Relaxed structures: AgMg(110) on WC-ended W2C(110) (ζ-Fe2N structure)

The metal film is strained to fit the substrate, and the learned potential PET-MAD placed it. DFT then relaxed the substrate's upper half and the film's two nearest planes, with the rest of the film rigid.

The substrate's slab alone (36 C and 72 W atoms), relaxed in r2SCAN+rVV10:
108
Lattice="-7.6788 5.1952 0 -7.6788 -10.3903 0 0 0 30.431" pbc="T T F"
C -14.22 -3.981 5.5
C -6.541 -3.981 5.5
C -10.38 -3.813 5.501
C -6.541 1.214 5.5
C -10.38 1.382 5.501
C -2.702 1.382 5.501
W -8.481 -9.811 5.801
W -8.481 -4.616 5.801
W -12.321 -3.177 5.8
W -4.642 -3.177 5.8
W -8.481 0.579 5.801
W -4.642 2.018 5.8
C -11.707 -6.5 6.342
C -7.867 -6.488 6.342
C -11.707 -1.305 6.342
C -7.867 -1.293 6.342
C -4.028 -1.305 6.342
C -7.867 3.902 6.342
W -9.785 -7.328 6.638
W -13.625 -5.66 6.638
W -5.946 -5.66 6.638
W -9.785 -2.133 6.638
W -2.106 -2.133 6.638
W -5.946 -0.465 6.638
W -7.132 -8.162 7.411
W -10.972 -4.827 7.411
W -7.132 -2.967 7.411
W -10.972 0.368 7.411
W -3.293 0.368 7.411
W -7.132 2.228 7.411
W -12.086 -7.373 8.35
W -8.247 -5.615 8.35
W -12.086 -2.178 8.35
W -4.407 -2.178 8.35
W -8.247 -0.42 8.35
W -0.568 -0.42 8.35
W -9.476 -8.198 9.237
W -13.316 -4.79 9.237
W -5.637 -4.79 9.237
W -9.476 -3.002 9.237
W -5.637 0.405 9.237
W -9.476 2.193 9.237
C -7.544 -9.065 9.292
C -11.383 -3.923 9.292
C -7.544 -3.87 9.292
C -3.704 -3.923 9.292
C -7.544 1.325 9.292
C -3.705 1.272 9.292
W -6.804 -7.371 10.249
C -12.554 -6.494 10.202
C -8.715 -6.494 10.202
C -4.875 -6.494 10.202
W -10.644 -5.617 10.249
W -6.804 -2.176 10.249
C -8.715 -1.299 10.202
C -4.875 -1.299 10.202
C -1.036 -1.299 10.202
W -10.644 -0.421 10.249
W -2.965 -0.421 10.249
W -6.804 3.019 10.249
W -7.962 -9.984 11.168
W -7.962 -4.789 11.168
W -11.801 -3.004 11.168
W -4.122 -3.004 11.168
W -7.962 0.406 11.168
W -4.122 2.191 11.168
W -9.272 -7.364 12.062
W -13.111 -5.625 12.064
W -5.433 -5.625 12.064
W -9.272 -2.169 12.062
W -5.433 -0.43 12.064
W -9.272 3.026 12.062
C -8.489 -9.106 12.962
W -6.566 -8.114 13.004
W -10.406 -4.874 13.006
C -12.329 -3.883 12.962
C -8.489 -3.911 12.962
C -4.65 -3.883 12.962
W -6.566 -2.918 13.004
W -10.406 0.321 13.006
W -2.727 0.321 13.006
C -8.489 1.284 12.962
C -4.65 1.313 12.962
W -6.566 2.277 13.004
W -11.501 -7.367 13.973
W -7.659 -5.619 13.975
W -11.501 -2.172 13.973
W -3.822 -2.172 13.973
W -7.659 -0.424 13.975
W -7.659 4.771 13.975
W -9.084 -8.265 14.719
W -12.923 -4.722 14.721
W -5.245 -4.722 14.721
W -9.084 -3.07 14.719
W -5.245 0.473 14.721
W -9.084 2.125 14.719
W -6.266 -7.325 15.489
W -10.107 -5.668 15.486
W -6.266 -2.13 15.489
W -10.107 -0.473 15.486
W -2.429 -0.473 15.486
W -6.266 3.065 15.489
C -8.322 -6.655 15.747
C -12.165 -6.334 15.748
C -8.322 -1.46 15.747
C -12.165 -1.139 15.748
C -4.486 -1.139 15.748
C -8.322 3.735 15.747

The strained film alone (32 Ag and 32 Mg atoms), relaxed in r2SCAN+rVV10:
64
Lattice="-7.6788 5.1952 0 -7.6788 -10.3903 0 0 0 30.431" pbc="T T F"
Mg -8.124 -6.446 17.844
Mg -11.964 -3.848 17.844
Mg -6.205 -3.848 17.844
Mg -10.044 -1.251 17.844
Mg -4.285 -1.251 17.844
Mg -8.124 1.347 17.844
Mg -2.365 1.347 17.844
Mg -6.205 3.944 17.844
Ag -7.162 -9.045 18.117
Ag -11.002 -6.448 18.117
Ag -5.243 -6.448 18.117
Ag -9.082 -3.85 18.117
Ag -3.323 -3.85 18.117
Ag -7.162 -1.252 18.117
Ag -1.403 -1.252 18.117
Ag -5.243 1.345 18.117
Ag -9.082 -7.75 20.247
Ag -12.921 -5.152 20.247
Ag -7.162 -5.152 20.247
Ag -11.002 -2.555 20.247
Ag -5.242 -2.555 20.247
Ag -9.082 0.043 20.247
Ag -3.323 0.043 20.247
Ag -7.162 2.64 20.247
Mg -6.201 -7.75 20.382
Mg -10.04 -5.152 20.382
Mg -4.281 -5.152 20.382
Mg -8.121 -2.555 20.382
Mg -2.362 -2.555 20.382
Mg -6.201 0.043 20.382
Mg -0.442 0.043 20.382
Mg -4.281 2.64 20.382
Ag -7.16 -9.05 22.684
Ag -11 -6.453 22.684
Mg -8.12 -6.453 22.684
Ag -5.241 -6.453 22.684
Mg -11.96 -3.855 22.684
Ag -9.08 -3.855 22.684
Mg -6.201 -3.855 22.684
Ag -3.321 -3.855 22.684
Mg -10.04 -1.258 22.684
Ag -7.161 -1.258 22.684
Mg -4.281 -1.258 22.684
Ag -1.401 -1.258 22.684
Mg -8.12 1.34 22.684
Ag -5.241 1.34 22.684
Mg -2.361 1.34 22.684
Mg -6.201 3.938 22.684
Ag -9.08 -7.752 25.008
Mg -6.201 -7.752 25.008
Ag -12.92 -5.154 25.008
Mg -10.04 -5.154 25.008
Ag -7.161 -5.154 25.008
Mg -4.281 -5.154 25.008
Ag -11 -2.557 25.008
Mg -8.12 -2.556 25.008
Ag -5.241 -2.557 25.008
Mg -2.361 -2.556 25.008
Ag -9.08 0.041 25.008
Mg -6.201 0.041 25.008
Ag -3.321 0.041 25.008
Mg -0.442 0.041 25.008
Ag -7.16 2.639 25.008
Mg -4.281 2.639 25.008
